Relaxed point defects in GaAl3O6 (R-3)

Each is one defect in a periodic cell, named by the atoms that it adds and removes. Nearby atoms may have rearranged, and its site needn't be the most stable one. Unless it was free, the lattice is the bulk crystal's, which may come from another functional.

One interstitial Na atom (Al24Ga8NaO48, charge -1), loosely relaxed in r2SCAN:
81
Lattice="-9.632 0 0 -4.816 -8.3415 0 -4.816 -2.7805 8.7443" pbc="T T T"
Al -7.233 -7.004 0.23
Al -4.768 -2.758 0.231
Al -9.677 -2.749 0.231
O -11.316 -8.351 0.958
O -13.621 -6.881 0.958
O -11.196 -5.619 0.957
O -6.55 -8.488 1.068
O -8.888 -6.775 1.091
O -6.13 -5.852 1.147
O -9.231 -4.281 1.146
O -4.14 -4.307 1.09
O -11.303 -2.596 1.07
O -6.318 -2.378 1.145
O -8.653 -1.43 1.092
O -3.825 -1.426 1.07
Ga -7.227 -4.17 1.663
Ga -9.621 -8.358 1.875
Ga -14.473 -8.345 1.876
Ga -12.035 -4.149 1.875
Na -12.043 -6.95 2.282
Al -2.41 -1.39 2.439
Al -9.575 -5.532 2.506
Al -4.872 -5.525 2.504
Al -7.231 -1.454 2.504
O -8.118 -8.343 3.28
O -5.534 -7.072 3.29
O -7.933 -5.467 3.272
O -10.583 -4.186 3.29
O -5.748 -4.135 3.27
O -7.995 -2.91 3.27
O -3.165 -2.86 3.279
O -10.391 -1.31 3.28
O -5.56 -1.256 3.291
O -12.941 -8.415 3.37
O -10.322 -7 3.367
O -12.86 -5.438 3.368
Al -7.209 -6.948 4.127
Al -9.639 -2.797 4.126
Al -4.829 -2.768 4.126
Al -7.226 -4.17 4.536
Al -14.446 -8.356 4.583
Al -9.625 -8.329 4.583
Al -12.057 -4.168 4.583
Al -12.044 -6.952 4.653
O -13.694 -9.856 5.415
O -8.878 -9.836 5.384
O -16.124 -8.25 5.385
O -8.702 -6.929 5.415
O -6.453 -5.647 5.409
O -13.733 -4.068 5.415
O -8.892 -4.101 5.409
O -11.128 -2.767 5.385
O -6.336 -2.762 5.409
O -11.217 -8.302 5.454
O -13.629 -6.99 5.453
O -11.284 -5.561 5.453
Al -16.859 -9.732 6.159
Al -12.037 -9.677 6.276
Al -14.405 -5.592 6.277
Al -9.684 -5.583 6.275
Ga -7.227 -6.924 6.805
Ga -9.609 -2.794 6.805
Ga -4.842 -2.795 6.805
O -15.408 -9.665 7.56
O -10.599 -9.702 7.642
O -8.009 -8.511 7.559
O -15.146 -6.824 7.643
O -10.379 -4.326 7.644
O -12.71 -2.679 7.56
O -12.881 -8.603 7.652
O -10.193 -6.849 7.653
O -8.163 -5.502 7.658
O -13.051 -5.4 7.653
O -5.602 -4.319 7.658
O -7.909 -2.693 7.658
Ga -12.042 -6.952 8.054
Al -9.599 -8.398 8.52
Al -14.518 -8.344 8.52
Al -7.225 -4.171 8.491
Al -12.01 -4.111 8.52
Al -16.859 -9.731 8.714

One interstitial Na atom (Al24Ga8NaO48, atomic moments summing to 0.8 μB), loosely relaxed in r2SCAN:
81
Lattice="-9.632 0 0 -4.816 -8.3415 0 -4.816 -2.7805 8.7443" pbc="T T T"
Al -7.253 -6.973 0.226
Al -4.786 -2.791 0.226
Al -9.64 -2.747 0.226
O -11.333 -8.428 0.995
O -13.678 -6.826 0.995
O -11.119 -5.597 0.996
O -6.574 -8.452 1.088
O -8.896 -6.792 1.122
O -6.257 -5.627 1.073
O -8.973 -4.283 1.072
O -4.12 -4.304 1.122
O -11.261 -2.593 1.088
O -6.45 -2.601 1.072
O -3.845 -1.464 1.089
O -8.664 -1.414 1.123
Ga -7.226 -4.17 1.849
Ga -9.611 -8.379 1.888
Ga -14.496 -8.343 1.887
Ga -12.021 -4.13 1.887
Na -12.044 -6.951 2.239
Al -9.58 -5.559 2.485
Al -4.846 -5.515 2.484
Al -7.252 -1.437 2.485
Al -2.41 -1.39 2.459
O -8.133 -8.349 3.298
O -5.551 -7.04 3.27
O -7.946 -5.464 3.294
O -10.546 -4.186 3.269
O -5.744 -4.148 3.294
O -7.985 -2.901 3.293
O -3.152 -2.868 3.298
O -10.39 -1.295 3.299
O -5.58 -1.286 3.27
O -12.938 -8.382 3.385
O -10.354 -7.014 3.382
O -12.832 -5.459 3.384
Al -7.213 -6.949 4.142
Al -9.639 -2.792 4.142
Al -4.826 -2.771 4.142
Al -12.043 -6.95 4.528
Al -14.445 -8.353 4.596
Al -9.627 -8.33 4.597
Al -12.055 -4.169 4.597
Al -7.226 -4.17 4.593
O -13.702 -9.855 5.424
O -8.886 -9.83 5.397
O -16.115 -8.245 5.397
O -8.699 -6.935 5.424
O -6.46 -5.651 5.424
O -13.729 -4.062 5.424
O -8.893 -4.093 5.424
O -11.129 -2.777 5.397
O -6.328 -2.765 5.423
O -11.253 -8.293 5.471
O -13.603 -6.963 5.469
O -11.272 -5.593 5.467
Al -16.859 -9.731 6.167
Al -12.053 -9.729 6.291
Al -14.443 -5.553 6.292
Al -9.631 -5.571 6.291
Ga -7.22 -6.931 6.834
Ga -9.619 -2.795 6.834
Ga -4.839 -2.786 6.833
Ga -12.04 -6.953 7.237
O -15.413 -9.67 7.586
O -8.001 -8.511 7.586
O -12.712 -2.672 7.588
O -10.602 -9.693 7.665
O -12.901 -8.675 7.676
O -15.136 -6.827 7.666
O -10.12 -6.834 7.676
O -8.144 -5.494 7.665
O -13.103 -5.347 7.676
O -10.386 -4.334 7.666
O -5.619 -4.306 7.666
O -7.911 -2.713 7.665
Al -9.622 -8.363 8.505
Al -14.475 -8.342 8.505
Al -7.226 -4.17 8.511
Al -12.029 -4.149 8.505
Al -16.858 -9.731 8.723

One interstitial Zn atom (Al24Ga8O48Zn, charge +2), loosely relaxed in r2SCAN:
81
Lattice="-9.632 0 0 -4.816 -8.3415 0 -4.816 -2.7805 8.7443" pbc="T T T"
Al -7.247 -6.969 0.232
Al -9.639 -2.782 0.232
Al -4.819 -2.804 0.233
O -11.333 -8.41 1.008
O -13.664 -6.866 1.012
O -11.159 -5.62 1.014
O -6.595 -8.466 1.077
O -8.909 -6.794 1.097
O -6.264 -5.635 1.086
O -8.976 -4.302 1.083
O -4.141 -4.33 1.096
O -11.262 -2.599 1.078
O -6.468 -2.618 1.087
O -3.85 -1.491 1.079
O -8.659 -1.432 1.097
Ga -14.534 -8.392 1.87
Ga -9.579 -8.403 1.867
Ga -7.235 -4.187 1.885
Ga -12.046 -4.102 1.868
Zn -12.052 -6.967 2.211
Al -9.57 -5.543 2.479
Al -4.891 -5.531 2.479
Al -7.244 -1.486 2.481
Al -2.419 -1.405 2.458
O -12.904 -8.367 3.345
O -8.155 -8.356 3.29
O -5.542 -7.064 3.281
O -10.412 -7.005 3.347
O -12.837 -5.529 3.348
O -7.956 -5.481 3.302
O -10.574 -4.213 3.279
O -5.751 -4.163 3.302
O -7.997 -2.915 3.303
O -3.163 -2.898 3.292
O -10.388 -1.305 3.293
O -5.591 -1.281 3.281
Al -7.227 -6.964 4.14
Al -9.646 -2.806 4.141
Al -4.834 -2.789 4.142
Al -12.053 -6.963 4.496
Al -14.469 -8.364 4.601
Al -9.636 -8.356 4.599
Al -12.056 -4.175 4.6
Al -7.236 -4.185 4.607
O -8.9 -9.853 5.39
O -13.694 -9.84 5.422
O -16.132 -8.252 5.392
O -8.743 -6.95 5.423
O -6.476 -5.674 5.43
O -13.721 -4.106 5.424
O -8.907 -4.099 5.43
O -11.128 -2.791 5.393
O -6.329 -2.781 5.431
O -11.276 -8.263 5.512
O -13.568 -6.991 5.512
O -11.316 -5.641 5.512
Al -16.87 -9.747 6.127
Al -12.055 -9.761 6.297
Al -14.472 -5.566 6.297
Al -9.63 -5.57 6.297
Ga -7.23 -6.953 6.827
Ga -9.634 -2.805 6.827
Ga -4.839 -2.798 6.825
Ga -12.049 -6.965 7.023
O -15.403 -9.661 7.572
O -8.039 -8.521 7.573
O -12.709 -2.715 7.572
O -10.603 -9.709 7.67
O -12.819 -8.533 7.695
O -15.15 -6.849 7.672
O -10.307 -6.849 7.696
O -13.023 -5.516 7.694
O -8.193 -5.535 7.662
O -10.4 -4.342 7.671
O -5.587 -4.341 7.662
O -7.924 -2.682 7.663
Al -9.647 -8.366 8.5
Al -14.463 -8.349 8.499
Al -12.042 -4.185 8.5
Al -7.235 -4.186 8.493
Al -16.867 -9.747 8.65

One interstitial Zn atom (Al24Ga8O48Zn), loosely relaxed in r2SCAN:
81
Lattice="-9.632 0 0 -4.816 -8.3415 0 -4.816 -2.7805 8.7443" pbc="T T T"
Zn -9.654 -8.319 0.187
Al -12.113 -6.93 0.247
Al -7.177 -6.902 0.247
Al -9.633 -2.778 0.198
Al -4.797 -2.843 0.25
O -6.57 -8.457 1.068
O -11.725 -8.448 1.062
O -13.745 -6.779 1.068
O -8.685 -6.475 1.063
O -11.067 -5.632 1.066
O -6.229 -5.563 1.069
O -4.114 -4.338 1.069
O -8.951 -4.181 1.075
O -11.186 -2.671 1.079
O -6.448 -2.592 1.067
O -3.672 -1.758 1.075
O -8.761 -1.486 1.076
Ga -14.456 -8.353 1.868
Ga -12.026 -4.173 1.868
Ga -7.233 -4.157 1.866
Ga -9.616 -8.362 2.265
Al -9.599 -5.567 2.435
Al -7.241 -1.36 2.433
Al -2.415 -1.427 2.436
Al -4.816 -5.56 2.451
O -12.967 -8.341 3.324
O -5.57 -7.043 3.296
O -12.787 -5.477 3.296
O -7.961 -5.454 3.324
O -10.539 -4.195 3.279
O -5.717 -4.167 3.296
O -7.952 -2.865 3.277
O -3.145 -2.895 3.328
O -10.395 -1.288 3.28
O -8.078 -8.403 3.432
O -10.353 -6.982 3.432
O -5.638 -1.314 3.434
Al -9.629 -2.783 3.996
Al -12.053 -6.945 4.161
Al -7.208 -6.943 4.163
Al -4.814 -2.799 4.164
Al -14.45 -8.328 4.57
Al -12.048 -4.182 4.57
Al -7.208 -4.176 4.568
Al -9.635 -8.34 4.748
O -13.671 -9.827 5.379
O -13.539 -6.935 5.425
O -6.46 -5.662 5.424
O -13.713 -4.086 5.425
O -8.896 -4.099 5.378
O -11.141 -2.758 5.381
O -8.896 -9.842 5.472
O -16.084 -8.264 5.471
O -11.301 -8.228 5.473
O -8.701 -6.953 5.474
O -11.285 -5.626 5.47
O -6.341 -2.793 5.471
Al -16.873 -9.745 6.281
Al -12.042 -9.711 6.284
Al -14.448 -5.561 6.262
Al -9.611 -5.569 6.284
Ga -9.627 -2.782 6.563
Ga -7.2 -6.964 6.849
Ga -12.038 -6.922 6.847
Ga -4.841 -2.793 6.848
O -12.793 -8.491 7.593
O -15.11 -6.84 7.64
O -13.007 -5.493 7.639
O -8.181 -5.525 7.595
O -5.595 -4.346 7.641
O -12.737 -2.661 7.592
O -15.358 -9.709 7.665
O -10.608 -9.68 7.662
O -7.984 -8.516 7.662
O -10.304 -6.824 7.664
O -10.396 -4.272 7.668
O -7.957 -2.695 7.669
Al -14.393 -8.277 8.526
Al -9.634 -8.339 8.513
Al -12.121 -4.152 8.524
Al -7.202 -4.244 8.528

One interstitial Zn atom (Al24Ga8O48Zn, charge -2), loosely relaxed in r2SCAN:
81
Lattice="-9.632 0 0 -4.816 -8.3415 0 -4.816 -2.7805 8.7443" pbc="T T T"
Zn -9.76 -8.284 0
Al -12.107 -6.876 0.232
Al -7.167 -6.943 0.221
Al -9.639 -2.779 0.198
Al -4.843 -2.831 0.237
O -11.74 -8.443 1.046
O -6.54 -8.457 1.14
O -13.729 -6.764 1.099
O -8.688 -6.475 1.064
O -6.241 -5.589 1.092
O -4.14 -4.317 1.098
O -8.963 -4.183 1.077
O -11.185 -2.662 1.086
O -6.469 -2.616 1.15
O -3.67 -1.757 1.09
O -8.76 -1.495 1.08
O -11.087 -5.601 1.158
Ga -14.429 -8.35 1.88
Ga -7.25 -4.182 1.88
Ga -12.045 -4.148 1.886
Ga -9.576 -8.38 2.122
Al -9.62 -5.572 2.437
Al -7.226 -1.371 2.43
Al -2.394 -1.421 2.435
Al -4.818 -5.56 2.464
O -12.959 -8.335 3.312
O -5.561 -7.036 3.313
O -12.799 -5.475 3.314
O -7.961 -5.461 3.317
O -10.535 -4.189 3.297
O -5.713 -4.179 3.312
O -7.958 -2.871 3.293
O -3.144 -2.895 3.323
O -10.382 -1.289 3.295
O -8.088 -8.388 3.388
O -10.351 -7.011 3.394
O -5.604 -1.307 3.391
Al -9.631 -2.783 4.057
Al -12.04 -6.949 4.161
Al -7.212 -6.946 4.17
Al -4.806 -2.793 4.169
Al -14.444 -8.335 4.579
Al -12.039 -4.178 4.582
Al -7.206 -4.176 4.571
Al -9.63 -8.341 4.688
O -13.635 -9.822 5.349
O -8.865 -9.831 5.447
O -11.299 -8.251 5.448
O -16.105 -8.237 5.432
O -13.546 -6.945 5.432
O -11.299 -5.667 5.427
O -6.462 -5.651 5.43
O -13.698 -4.093 5.431
O -8.89 -4.128 5.358
O -6.291 -2.785 5.421
O -11.142 -2.748 5.353
O -8.717 -6.94 5.452
Al -16.832 -9.734 6.308
Al -12.014 -9.739 6.304
Al -14.449 -5.562 6.28
Al -9.652 -5.571 6.317
Ga -9.557 -2.8 6.625
Ga -7.227 -6.977 6.866
Ga -12.024 -6.937 6.859
Ga -4.839 -2.77 6.86
O -12.802 -8.5 7.594
O -15.135 -6.799 7.649
O -13.038 -5.532 7.646
O -8.188 -5.515 7.603
O -5.553 -4.351 7.649
O -12.732 -2.662 7.587
O -10.512 -9.623 7.661
O -15.602 -9.358 7.698
O -8.089 -8.455 7.67
O -10.309 -6.932 7.66
O -10.586 -4.643 7.682
O -7.537 -2.672 7.651
Al -14.423 -8.268 8.518
Al -9.644 -8.333 8.546
Al -12.123 -4.181 8.507
Al -7.193 -4.214 8.517

One interstitial Zn atom (Al24Ga8O48Zn, charge -1, atomic moments summing to 1 μB), loosely relaxed in r2SCAN:
81
Lattice="-9.632 0 0 -4.816 -8.3415 0 -4.816 -2.7805 8.7443" pbc="T T T"
Zn -14.08 -8.305 0.036
Al -11.889 -6.91 0.24
Al -7.226 -6.922 0.233
Al -9.624 -2.828 0.221
Al -4.774 -2.791 0.214
O -11.321 -8.456 1.143
O -6.837 -8.449 1.146
O -8.863 -6.768 1.098
O -13.471 -6.528 1.071
O -11.009 -5.571 1.102
O -6.224 -5.615 1.121
O -8.914 -4.301 1.092
O -4.111 -4.211 1.09
O -6.352 -2.66 1.08
O -11.255 -2.612 1.126
O -8.488 -1.694 1.073
O -3.902 -1.487 1.097
Ga -9.598 -8.34 1.901
Ga -12.025 -4.173 1.897
Ga -7.195 -4.155 1.885
Ga -14.612 -8.348 2.12
Al -4.773 -5.552 2.44
Al -9.611 -5.555 2.469
Al -7.235 -1.38 2.459
Al -2.457 -1.399 2.459
O -8.151 -8.348 3.344
O -10.369 -7.029 3.313
O -12.77 -5.451 3.328
O -7.968 -5.47 3.313
O -10.523 -4.173 3.316
O -5.714 -4.183 3.3
O -7.958 -2.882 3.321
O -3.142 -2.879 3.31
O -5.574 -1.293 3.311
O -12.952 -8.366 3.371
O -5.556 -7.003 3.372
O -10.441 -1.308 3.38
Al -4.808 -2.78 4.079
Al -12.031 -6.948 4.154
Al -7.237 -6.949 4.179
Al -9.622 -2.791 4.169
Al -9.634 -8.336 4.594
Al -12.03 -4.173 4.602
Al -7.23 -4.184 4.578
Al -14.433 -8.336 4.688
O -8.864 -9.835 5.399
O -11.299 -8.226 5.421
O -8.722 -6.946 5.444
O -6.472 -5.669 5.426
O -11.268 -5.647 5.443
O -13.724 -4.098 5.392
O -8.873 -4.083 5.442
O -11.111 -2.782 5.441
O -6.358 -2.747 5.389
O -13.69 -9.83 5.455
O -16.107 -8.256 5.453
O -13.53 -6.935 5.451
Al -16.855 -9.75 6.302
Al -12.055 -9.683 6.307
Al -14.446 -5.568 6.299
Al -9.61 -5.56 6.288
Ga -4.944 -2.793 6.663
Ga -12.012 -6.953 6.854
Ga -7.186 -6.943 6.865
Ga -9.626 -2.771 6.869
O -10.714 -9.439 7.629
O -7.951 -8.509 7.615
O -12.973 -5.511 7.615
O -5.713 -4.563 7.633
O -7.885 -2.66 7.639
O -15.303 -9.626 7.676
O -12.841 -8.462 7.663
O -15.095 -6.902 7.67
O -10.286 -6.812 7.656
O -8.175 -5.529 7.666
O -10.327 -4.353 7.656
O -12.365 -2.68 7.697
Al -14.401 -8.325 8.543
Al -9.585 -8.29 8.508
Al -11.927 -4.254 8.528
Al -7.245 -4.176 8.537

One interstitial Zn atom (Al24Ga8O48Zn, charge +1, atomic moments summing to 1 μB), loosely relaxed in r2SCAN:
81
Lattice="-9.632 0 0 -4.816 -8.3415 0 -4.816 -2.7805 8.7443" pbc="T T T"
Zn -9.64 -8.333 0.147
Al -12.106 -6.928 0.238
Al -7.172 -6.908 0.237
Al -9.633 -2.78 0.214
Al -4.804 -2.846 0.238
O -6.567 -8.454 1.066
O -11.56 -8.446 1.064
O -13.723 -6.783 1.072
O -8.76 -6.619 1.064
O -11.068 -5.632 1.066
O -6.24 -5.579 1.073
O -4.119 -4.319 1.072
O -8.948 -4.233 1.074
O -11.233 -2.646 1.075
O -6.448 -2.597 1.065
O -3.763 -1.614 1.069
O -8.718 -1.461 1.075
Ga -14.46 -8.343 1.875
Ga -12.031 -4.181 1.875
Ga -7.219 -4.159 1.875
Ga -9.626 -8.349 2.302
Al -9.609 -5.551 2.442
Al -7.246 -1.377 2.441
Al -2.405 -1.418 2.442
Al -4.815 -5.561 2.46
O -12.953 -8.339 3.308
O -5.565 -7.044 3.299
O -12.788 -5.471 3.298
O -7.967 -5.466 3.308
O -10.545 -4.185 3.272
O -5.721 -4.17 3.298
O -7.956 -2.874 3.271
O -3.155 -2.882 3.309
O -10.387 -1.286 3.272
O -8.087 -8.392 3.409
O -10.357 -6.987 3.411
O -5.628 -1.311 3.411
Al -9.63 -2.781 3.992
Al -12.059 -6.942 4.166
Al -7.204 -6.939 4.166
Al -4.813 -2.803 4.166
Al -14.449 -8.326 4.573
Al -12.052 -4.181 4.573
Al -7.208 -4.177 4.572
Al -9.633 -8.34 4.781
O -13.667 -9.824 5.374
O -13.538 -6.94 5.431
O -6.465 -5.66 5.431
O -13.709 -4.082 5.431
O -8.897 -4.104 5.373
O -11.148 -2.755 5.375
O -8.892 -9.844 5.474
O -16.09 -8.262 5.463
O -11.305 -8.23 5.475
O -8.701 -6.948 5.475
O -11.285 -5.632 5.463
O -6.337 -2.788 5.463
Al -16.87 -9.739 6.28
Al -12.039 -9.716 6.281
Al -14.447 -5.561 6.267
Al -9.618 -5.569 6.281
Ga -9.631 -2.782 6.54
Ga -7.204 -6.957 6.855
Ga -12.044 -6.931 6.854
Ga -4.831 -2.794 6.853
O -12.796 -8.501 7.625
O -13.008 -5.502 7.65
O -8.187 -5.519 7.625
O -12.728 -2.66 7.624
O -15.356 -9.71 7.66
O -10.604 -9.682 7.661
O -7.983 -8.514 7.662
O -15.117 -6.835 7.65
O -10.307 -6.827 7.662
O -10.397 -4.273 7.663
O -5.585 -4.344 7.651
O -7.957 -2.697 7.663
Al -14.413 -8.285 8.514
Al -9.632 -8.34 8.513
Al -12.105 -4.168 8.513
Al -7.195 -4.225 8.514
